Relaxed point defects in VAl2S4 (P-3m1)

Each is one defect in a periodic cell, named by the atoms that it adds and removes. Nearby atoms may have rearranged, and its site needn't be the most stable one. Unless it was free, the lattice is the bulk crystal's, which may come from another functional.

One V vacancy (Al32S64V15, net moment 1.8 μB), relaxed in r2SCAN+rVV10:
111
Lattice="5.4501 3.1799 12.1619 -14.5334 0 0 -21.8002 -12.6448 -0.0197" pbc="T T T"
S -34.514 -11.591 1.608
S -30.875 -11.594 1.615
S -27.234 -11.598 1.617
S -23.599 -11.609 1.623
S -29.074 -8.433 1.616
S -25.436 -8.437 1.616
S -21.803 -8.423 1.591
S -18.174 -8.435 1.626
S -23.607 -5.269 1.638
S -19.968 -5.276 1.64
S -16.335 -5.273 1.625
S -12.7 -5.268 1.627
S -18.172 -2.111 1.62
S -14.535 -2.103 1.638
S -10.894 -2.117 1.605
S -7.268 -2.104 1.65
Al -32.707 -10.549 2.57
Al -29.056 -10.542 2.571
Al -25.405 -10.55 2.566
Al -21.792 -10.524 2.607
Al -27.253 -7.378 2.574
Al -23.61 -7.386 2.571
Al -19.997 -7.388 2.592
Al -16.357 -7.379 2.583
Al -21.786 -4.216 2.591
Al -18.15 -4.207 2.584
Al -14.52 -4.201 2.577
Al -10.89 -4.202 2.598
Al -16.354 -1.066 2.64
Al -12.702 -1.053 2.615
Al -9.1 -1.057 2.594
Al -5.44 -1.058 2.603
S -21.774 -10.56 4.746
S -32.663 -10.544 4.743
S -29.012 -10.537 4.741
S -25.368 -10.535 4.74
S -23.656 -7.386 4.745
S -12.763 -7.375 4.744
S -14.483 -4.209 4.75
S -20.025 -7.401 4.766
S -16.396 -7.379 4.754
S -21.747 -4.209 4.761
S -18.099 -4.206 4.758
S -10.872 -4.197 4.772
S -16.389 -1.084 4.791
S -12.789 -1.016 4.754
S -9.158 -1.032 4.768
S -5.472 -1.034 4.778
V -30.82 -9.491 6.063
V -27.172 -9.477 6.058
V -23.518 -9.499 6.06
V -19.962 -9.547 6.066
V -21.861 -6.32 6.071
V -18.226 -6.301 6.07
V -14.594 -6.307 6.067
V -10.96 -6.325 6.067
V -19.905 -3.15 6.079
V -16.253 -3.128 6.077
V -12.696 -3.079 6.073
V -9.019 -3.135 6.075
V -11.043 0.01 6.079
V -7.34 0.009 6.079
V -3.613 0.009 6.078
S -29.013 -8.417 7.377
S -25.365 -8.42 7.378
S -21.75 -8.417 7.388
S -18.139 -8.429 7.367
S -20.03 -5.251 7.393
S -16.389 -5.24 7.393
S -12.759 -5.225 7.372
S -9.13 -5.247 7.385
S -18.101 -2.092 7.397
S -14.51 -2.066 7.392
S -10.862 -2.082 7.395
S -7.212 -2.09 7.396
S -9.157 1.05 7.39
S 1.744 1.035 7.404
S -5.472 1.052 7.379
S -1.857 1.102 7.365
Al -29.053 -8.41 9.547
Al -18.156 -8.424 9.541
Al -12.731 -5.239 9.545
Al -14.525 -2.103 9.531
Al -12.702 1.072 9.544
Al -1.82 1.084 9.516
Al -25.416 -8.419 9.552
Al -21.786 -8.426 9.561
Al -19.986 -5.249 9.563
Al -16.343 -5.241 9.568
Al -9.09 -5.247 9.555
Al -18.138 -2.077 9.571
Al -10.907 -2.077 9.569
Al -7.255 -2.084 9.566
Al -9.101 1.075 9.564
Al -5.44 1.076 9.554
S -23.602 -7.354 10.513
S -19.967 -7.358 10.511
S -16.341 -7.357 10.5
S -12.7 -7.351 10.497
S -18.17 -4.189 10.521
S -14.535 -4.203 10.547
S -10.908 -4.192 10.513
S -7.273 -4.193 10.522
S -12.714 -1.036 10.529
S -9.075 -1.032 10.523
S -5.434 -1.029 10.52
S -1.798 -1.017 10.516
S -7.268 2.123 10.508
S -3.637 2.129 10.536
S -0.003 2.121 10.52
S 3.64 2.135 10.553
